Relaxed surfaces of La2Co2O3Se2 (I4/mmm)

Miller indices refer to the conventional cell with roughly a = 4.1 Å, c = 18.4 Å. A slab's termination, or an adsorbate's site, needn't be the most stable one. Unless it was free, the lattice is the bulk crystal's, which may come from another functional.

A (001) slab (8 Co, 8 La, 12 O and 8 Se atoms), relaxed in r2SCAN with the first 18 atoms held:
36
Lattice="5.7596 0 0 0 5.7596 0 0 0 34.0529" pbc="T T F"
Se 2.88 0 13.583
Se 0 2.88 13.583
O 0 0 15.305
Co 1.44 1.44 15.305
Co 4.32 1.44 15.305
O 2.88 2.88 15.305
Co 1.44 4.32 15.305
Co 4.32 4.32 15.305
Se 2.88 0 17.026
Se 0 2.88 17.026
La 0 0 18.679
La 2.88 2.88 18.679
O 1.44 1.44 19.908
O 4.32 1.44 19.908
O 1.44 4.32 19.908
O 4.32 4.32 19.908
La 2.88 0 21.137
La 0 2.88 21.137
Se 0 0 8.009
La 2.88 0 9.491
La 0 2.88 9.491
O 1.48 1.48 10.707
O 4.28 1.48 10.707
O 1.48 4.28 10.707
O 4.28 4.28 10.707
La 0 0 11.844
La 2.88 2.88 12.014
Se 2.88 2.88 22.628
Se 0 0 22.883
O 2.88 0 24.281
O 0 2.88 24.281
Co 1.527 1.527 24.378
Co 4.233 1.527 24.379
Co 1.527 4.233 24.379
Co 4.233 4.233 24.378
Se 2.88 2.88 26.013

A (105) slab (16 Co, 16 La, 24 O and 16 Se atoms), relaxed in r2SCAN with the first 30 atoms held:
72
Lattice="8.1453 0 0 -2.0363 13.7268 0 0 0 26.566" pbc="T T F"
La 0 2.263 11.688
La 4.073 2.263 11.688
Se 0 13.371 11.828
Se 4.073 13.371 11.828
Co 0 10.706 11.917
O 2.036 10.706 11.917
Co 4.073 10.706 11.917
O 6.109 10.706 11.917
Se 0 8.041 12.006
Se 4.073 8.041 12.006
La 2.036 5.422 12.146
La 6.109 5.422 12.146
O 2.036 3.087 12.6
O 6.109 3.087 12.6
Co 2.036 9.196 13.283
Co 6.109 9.196 13.283
O 0 1.577 13.966
O 4.073 1.577 13.966
La 2.036 12.969 14.42
La 6.109 12.969 14.42
Co 0 7.685 14.649
O 2.036 7.685 14.649
Co 4.073 7.685 14.649
O 6.109 7.685 14.649
Se 0 10.35 14.56
Se 4.073 10.35 14.56
Se 0 5.02 14.738
Se 4.073 5.02 14.738
La 2.036 2.401 14.878
La 6.109 2.401 14.878
Co -0.076 1.593 8.577
O -0.003 7.612 8.555
O 4.07 7.626 8.557
Se 2.004 2.739 8.842
Se 6.046 2.622 8.86
La 0.005 5.335 9.024
La 4.057 5.358 9.011
Se 4.08 11.08 9.202
O -1.834 13.661 9.218
Co 5.862 0.024 9.346
Se 0.009 10.972 9.267
Co 2.137 0.116 9.352
La 2.025 8.474 9.398
La 6.116 8.459 9.395
O 1.964 13.707 9.411
O 2.036 6.134 9.838
O 6.1 6.109 9.82
Co 2.012 12.048 10.4
Co 6.11 12.076 10.408
O -0.008 4.63 11.221
O 4.073 4.615 11.198
O 2.044 0.034 15.345
O 6.108 0.049 15.368
Co 2.036 6.315 16.158
Co 6.133 6.343 16.166
O 2.045 12.282 16.746
O 6.109 12.257 16.728
Co -0.1 4.548 17.214
Co 4.32 4.64 17.22
O 6.181 4.684 17.155
La 2.029 9.932 17.171
La 6.12 9.917 17.168
O 1.834 4.73 17.348
Se -0.009 7.419 17.299
Se 4.065 7.311 17.364
La -0.005 13.056 17.542
La 4.089 13.033 17.555
Se 0.033 1.925 17.724
Se 4.136 2.043 17.706
Co 2.113 3.071 17.989
O 0.003 10.779 18.011
O 4.076 10.765 18.009

A (001) slab (4 Co, 4 La, 6 O and 4 Se atoms), relaxed in r2SCAN with the first 8 atoms held:
18
Lattice="4.0727 0 0 0 4.0727 0 0 0 32.4005" pbc="T T F"
Co 2.036 0 13.653
Co 0 2.036 13.653
O 2.036 2.036 13.653
Se 0 0 15.374
La 2.036 2.036 17.026
O 2.036 0 18.256
O 0 2.036 18.256
La 0 0 19.485
La 0 0 8.154
O 2.036 0 9.181
O 0 2.036 9.18
La 2.036 2.036 10.619
Se 0 0 11.891
Se 2.036 2.036 21.065
O 0 0 22.694
Co 2.036 0 22.854
Co 0 2.036 22.856
Se 2.036 2.036 24.358

A (103) slab (16 Co, 16 La, 24 O and 16 Se atoms), relaxed in r2SCAN with the first 28 atoms held:
72
Lattice="4.0727 0 0 0 22.0978 0 0 0 29.2141" pbc="T T F"
O 0 2.71 12.062
O 2.036 13.759 12.062
La 2.036 3.734 12.742
La 0 14.783 12.742
Co 2.036 7.671 12.91
Co 0 18.72 12.91
La 0 0.559 13.079
La 2.036 11.608 13.079
O 2.036 1.584 13.759
O 0 12.633 13.759
Se 0 9.106 13.862
Se 2.036 20.155 13.862
Co 0 6.545 14.607
O 2.036 6.545 14.607
O 0 17.594 14.607
Co 2.036 17.594 14.607
Se 0 3.985 15.352
Se 2.036 15.034 15.352
O 0 0.458 15.455
O 2.036 11.507 15.455
La 2.036 1.482 16.135
La 0 12.531 16.135
Co 2.036 5.419 16.304
Co 0 16.468 16.304
La 2.036 9.357 16.472
La 0 20.405 16.472
O 0 10.381 17.152
O 2.036 21.43 17.152
O 0 0.384 8.249
Co 2.036 22.078 8.245
Se 2.036 19.628 8.439
O 0 4.785 8.622
Se 0 8.371 8.7
O 2.036 16.118 8.757
La 2.036 5.79 9.206
La 0 17.096 9.378
Co 0 20.923 9.46
Co 2.036 9.732 9.62
La 0 2.689 9.682
La 2.036 13.961 9.747
Se 0 11.442 10.21
O 2.036 3.711 10.29
O 0 14.938 10.338
Se 2.036 0.245 10.678
O 0 19.682 11.116
Co 2.036 19.772 11.127
Co 0 8.797 11.179
O 2.036 8.99 11.443
Se 0 6.227 11.903
Se 2.036 17.245 11.955
Se 0 6.895 17.259
Se 2.036 17.913 17.311
O 0 15.149 17.771
Co 2.036 15.342 18.035
Co 0 4.368 18.087
O 2.036 4.458 18.098
Se 0 1.797 18.536
O 2.036 9.201 18.876
O 0 20.428 18.924
Se 2.036 12.697 19.004
La 0 10.179 19.467
La 2.036 21.45 19.532
Co 0 14.408 19.594
Co 2.036 3.216 19.754
La 2.036 7.044 19.836
La 0 18.349 20.008
O 0 8.022 20.457
Se 2.036 15.768 20.514
O 2.036 19.354 20.592
Se 0 4.512 20.775
O 2.036 1.658 20.965
Co 0 2.061 20.969

A (101) slab (12 Co, 12 La, 18 O and 12 Se atoms), relaxed in r2SCAN with the first 20 atoms held:
54
Lattice="8.1453 0 0 -2.0363 9.4289 0 0 0 27.5697" pbc="T T F"
Co 2.036 8.989 11.797
Co 6.109 8.989 11.797
Se 2.036 1.241 12.168
Se 6.109 1.241 12.168
O 0 4.055 12.791
O 4.073 4.055 12.791
La 2.036 5.255 13.056
La 6.109 5.255 13.056
Co 0 8.549 13.785
O 2.036 8.549 13.785
Co 4.073 8.549 13.785
O 6.109 8.549 13.785
La 0 2.415 14.513
La 4.073 2.415 14.513
O 2.036 3.615 14.779
O 6.109 3.615 14.779
Se 0 6.429 15.401
Se 4.073 6.429 15.401
Co 2.036 8.11 15.773
Co 6.109 8.11 15.773
Se 6.024 1.81 8.237
Se 1.914 1.982 8.284
Co -0.123 0.862 8.693
O 0.001 5.419 8.854
O 4.06 5.409 8.853
La 2.027 6.418 9.232
La 6.124 6.407 9.228
O -1.653 8.829 9.707
O 1.922 8.893 9.824
Co 2.173 0.209 9.857
Co 5.683 0.231 9.949
La 4.05 3.543 10.356
La 0.006 3.564 10.388
O 6.09 4.625 10.728
O 2.049 4.659 10.749
Se 4.113 7.36 11.469
Se 0.019 7.198 11.639
Se 2.018 0.472 15.93
Se 6.068 0.31 16.101
O -0.012 3.011 16.821
O 4.092 3.045 16.842
La 2.03 4.106 17.181
La 6.131 4.127 17.214
Co 4.499 7.439 17.621
Co -0.136 7.46 17.712
O 6.223 8.206 17.746
O 1.653 8.269 17.863
La 0.01 1.251 18.337
La 4.058 1.263 18.342
O 2.036 2.251 18.715
O 6.122 2.261 18.717
Co 2.159 6.808 18.877
Se 0.122 5.688 19.286
Se 4.158 5.859 19.333
